Relaxed structures: Pnna BiTaO4(010) on Pbca HfO2(011)

2 cells of BiTaO4(010) on 1 of HfO2(011), with [001] along [100]; the film is strained by +1.5% and −0.2% in the plane and −0.7% along its normal. The learned potential PET-MAD placed the film on the substrate, for up to three pairs of terminations. DFT then relaxed up to 6 Å on each side of the interface, with the rest of the substrate held and the rest of the film rigid, and the same atoms of each slab alone.

The interface (16 Bi, 32 Hf, 128 O and 16 Ta atoms), relaxed in r2SCAN+rVV10:
192
Lattice="5.037 0 0 0 11.2489 0 0 0 56" pbc="T T F"
O 0.531 0.666 7.402
O 2.388 6.559 7.542
Hf 1.381 4.963 8.105
O 2.559 3.293 8.188
Hf 4.285 10.659 8.193
O 0.095 3.296 8.306
O 0.124 8.842 8.339
O 2.68 9.297 8.481
O 4.642 5.66 8.748
Hf 3.68 7.471 8.79
Hf 1.297 1.777 8.889
O 3.07 0.688 9.114
Hf 3.849 3.843 9.781
O 2.065 5.073 9.94
O 0.369 11.083 9.882
Hf 1.353 9.248 10.085
O 0.026 7.657 10.55
O 0.064 2.301 10.645
O 2.563 7.576 10.566
O 2.558 2.433 10.822
Hf 3.752 0.721 11.134
O 3.097 10.027 11.075
O 4.475 5.002 11.412
Hf 1.214 6.138 11.48
Hf 3.833 8.391 12.167
O 0.644 9.457 12.158
Hf 1.23 2.569 12.482
O 1.879 4.489 12.595
O 2.506 0.842 12.797
O 5.025 0.785 12.906
O 2.506 6.882 13.014
O 5.025 6.825 13.123
O 4.375 3.171 13.342
Hf 3.749 5.109 13.421
O 3.181 9.522 13.721
Hf 1.288 10.563 13.745
Hf 3.749 1.519 14.485
O 1.856 2.561 14.509
Hf 1.288 6.974 14.809
O 0.662 8.912 14.889
O 0.012 5.258 15.107
O 2.531 5.201 15.216
O 0.012 0.049 15.324
O 2.531 11.241 15.433
O 3.181 7.588 15.652
Hf 3.807 9.525 15.731
O 4.375 2.689 16.032
Hf 1.23 3.731 16.055
Hf 3.807 5.936 16.795
O 0.662 6.977 16.819
Hf 1.23 0.142 17.119
O 1.856 2.079 17.198
O 2.506 9.674 17.417
O 5.025 9.617 17.526
O 2.506 4.465 17.634
O 5.025 4.408 17.743
O 4.375 0.755 17.962
Hf 3.749 2.692 18.041
O 3.181 7.105 18.341
Hf 1.288 8.147 18.365
O 1.856 0.144 19.129
Hf 3.749 10.352 19.105
Hf 1.288 4.558 19.429
O 0.662 6.495 19.508
O 0.012 2.841 19.727
O 2.531 2.785 19.836
O 0.012 8.881 19.944
O 2.532 8.834 20.036
O 3.176 5.166 20.257
Hf 3.804 7.095 20.331
O 4.375 0.275 20.67
Hf 1.221 1.289 20.684
Hf 3.804 3.503 21.402
O 0.627 4.562 21.465
Hf 1.236 8.999 21.715
O 1.891 10.904 21.831
O 2.502 7.295 22.01
O 0.011 7.227 22.081
O 2.47 2.038 22.282
O 5.012 1.96 22.421
O 4.418 9.635 22.583
Hf 3.749 0.279 22.765
O 3.099 4.677 22.887
Hf 1.273 5.777 23.035
Hf 3.792 7.921 23.63
O 1.85 8.977 23.816
Hf 1.297 2.106 24.068
O 0.64 4.027 24.254
O 2.479 0.313 24.471
O 4.985 6.434 24.461
O 0.041 0.431 24.551
O 2.56 6.468 24.567
O 3.151 2.817 24.752
Hf 3.784 4.736 24.808
O 4.357 9.061 25.257
Hf 1.172 9.981 25.362
Bi 3.51 1.258 26.255
O 1.364 1.964 26.674
O 3.107 4.979 26.72
Bi 3.45 7.405 26.691
O 1.39 8.2 26.872
O 2.467 10.548 26.947
O 4.396 3.118 28.13
O 4.825 0.338 28.234
O 4.909 6.104 28.226
O 4.296 8.816 28.288
Ta 0.891 1.914 28.576
Ta 3.424 4.643 28.606
Ta 0.904 7.606 28.729
Ta 3.288 10.378 28.757
O 2.451 6.52 28.986
O 1.871 3.649 29.109
O 2.381 0.871 29.231
O 1.819 9.297 29.42
O 0.142 2.05 30.49
O 4.119 4.848 30.477
O 0.178 7.631 30.569
O 4.065 10.456 30.582
Bi 3.524 1.18 31.618
Bi 0.741 3.991 31.623
Bi 3.524 6.804 31.618
Bi 0.741 9.616 31.623
O 0.064 0.272 32.757
O 4.201 3.086 32.76
O 0.064 5.897 32.757
O 4.201 8.71 32.76
O 2.159 1.832 33.893
O 2.103 4.645 33.894
O 2.159 7.457 33.893
O 2.103 10.27 33.894
Ta 0.872 0.613 34.539
Ta 3.392 3.425 34.537
Ta 0.872 6.237 34.539
Ta 3.392 9.05 34.537
O 4.595 1.807 35.184
O 4.704 4.62 35.183
O 4.595 7.432 35.184
O 4.704 10.244 35.183
O 1.686 0.286 36.318
O 2.579 3.093 36.32
O 1.686 5.91 36.318
O 2.579 8.718 36.32
Bi 3.26 1.199 37.454
Bi 1.007 4.006 37.461
Bi 3.26 6.823 37.454
Bi 1.007 9.631 37.461
O 1.682 2.1 38.595
O 2.581 4.915 38.597
O 1.682 7.724 38.595
O 2.581 10.539 38.597
O 4.619 0.548 39.734
O 4.688 3.363 39.73
O 4.619 6.172 39.734
O 4.688 8.988 39.73
Ta 0.874 1.764 40.377
Ta 3.392 4.577 40.374
Ta 0.874 7.389 40.377
Ta 3.392 10.201 40.374
O 2.179 0.561 41.023
O 2.091 3.37 41.02
O 2.179 6.186 41.023
O 2.091 8.995 41.02
O 0.06 2.097 42.156
O 4.202 4.904 42.159
O 0.06 7.721 42.156
O 4.202 10.528 42.159
Bi 3.524 1.18 43.292
Bi 0.741 3.991 43.297
Bi 3.524 6.804 43.292
Bi 0.741 9.616 43.297
O 4.171 3.103 44.378
O 4.171 8.728 44.378
O 0.025 0.264 44.479
O 0.025 5.888 44.479
O 2.113 1.92 45.5
O 2.204 4.79 45.533
O 2.113 7.544 45.5
O 2.204 10.415 45.533
Ta 0.862 0.678 46.244
Ta 3.288 3.382 46.158
Ta 0.862 6.303 46.244
Ta 3.288 9.006 46.158
O 4.626 1.917 46.79
O 4.761 4.555 46.8
O 4.626 7.541 46.79
O 4.761 10.18 46.8
O 2.456 3.253 47.901
O 2.456 8.877 47.901
O 1.482 0.307 48.048
O 1.482 5.931 48.048
Bi 0.733 4.088 48.602
Bi 0.733 9.713 48.602

The strained slab of Pnna BiTaO4(010) alone (16 Bi, 64 O and 16 Ta atoms), relaxed in r2SCAN+rVV10:
96
Lattice="5.037 0 0 0 11.2489 0 0 0 35.84" pbc="T T F"
Bi 3.618 1.389 6.909
Bi 3.618 7.014 6.909
O 2.798 5.087 7.342
O 2.798 10.711 7.342
O 1.756 2.079 7.464
O 1.756 7.704 7.464
O 4.435 3.113 8.468
O 4.435 8.738 8.468
O 4.689 0.549 8.587
O 4.689 6.173 8.587
Ta 3.386 4.582 9.076
Ta 3.386 10.207 9.076
Ta 0.992 1.869 9.22
Ta 0.992 7.493 9.22
O 2.196 0.576 9.827
O 1.977 3.482 9.817
O 2.196 6.2 9.827
O 1.977 9.106 9.817
O 4.241 4.9 10.87
O 4.241 10.524 10.87
O 0.074 2.101 10.981
O 0.074 7.726 10.981
Bi 3.521 1.195 12.079
Bi 0.738 4.006 12.084
Bi 3.521 6.819 12.079
Bi 0.738 9.631 12.084
O 0.061 0.287 13.218
O 4.199 3.1 13.221
O 0.061 5.912 13.218
O 4.199 8.725 13.221
O 2.156 1.847 14.354
O 2.101 4.66 14.355
O 2.156 7.472 14.354
O 2.101 10.284 14.355
Ta 0.869 0.628 15
Ta 3.389 3.44 14.998
Ta 0.869 6.252 15
Ta 3.389 9.064 14.998
O 4.592 1.822 15.645
O 4.701 4.634 15.644
O 4.592 7.446 15.645
O 4.701 10.259 15.644
O 1.683 0.3 16.779
O 2.577 3.108 16.781
O 1.683 5.925 16.779
O 2.577 8.732 16.781
Bi 3.257 1.213 17.916
Bi 1.005 4.021 17.922
Bi 3.257 6.838 17.916
Bi 1.005 9.645 17.922
O 1.679 2.114 19.056
O 2.578 4.93 19.058
O 1.679 7.739 19.056
O 2.578 10.554 19.058
O 4.616 0.562 20.195
O 4.685 3.378 20.191
O 4.616 6.187 20.195
O 4.685 9.002 20.191
Ta 0.872 1.779 20.838
Ta 3.389 4.591 20.836
Ta 0.872 7.403 20.838
Ta 3.389 10.216 20.836
O 2.176 0.576 21.485
O 2.088 3.385 21.481
O 2.176 6.2 21.485
O 2.088 9.009 21.481
O 0.057 2.111 22.617
O 4.2 4.918 22.621
O 0.057 7.736 22.617
O 4.2 10.543 22.621
Bi 3.521 1.195 23.753
Bi 0.738 4.006 23.758
Bi 3.521 6.819 23.753
Bi 0.738 9.631 23.758
O 4.169 3.118 24.84
O 4.169 8.743 24.84
O 0.023 0.279 24.94
O 0.023 5.903 24.94
O 2.11 1.935 25.961
O 2.201 4.805 25.994
O 2.11 7.559 25.961
O 2.201 10.43 25.994
Ta 3.285 3.396 26.619
Ta 3.285 9.021 26.619
Ta 0.86 0.693 26.705
Ta 0.86 6.318 26.705
O 4.623 1.932 27.251
O 4.758 4.57 27.262
O 4.623 7.556 27.251
O 4.758 10.194 27.262
O 2.454 3.268 28.362
O 2.454 8.892 28.362
O 1.479 0.321 28.509
O 1.479 5.946 28.509
Bi 0.73 4.103 29.063
Bi 0.73 9.727 29.063
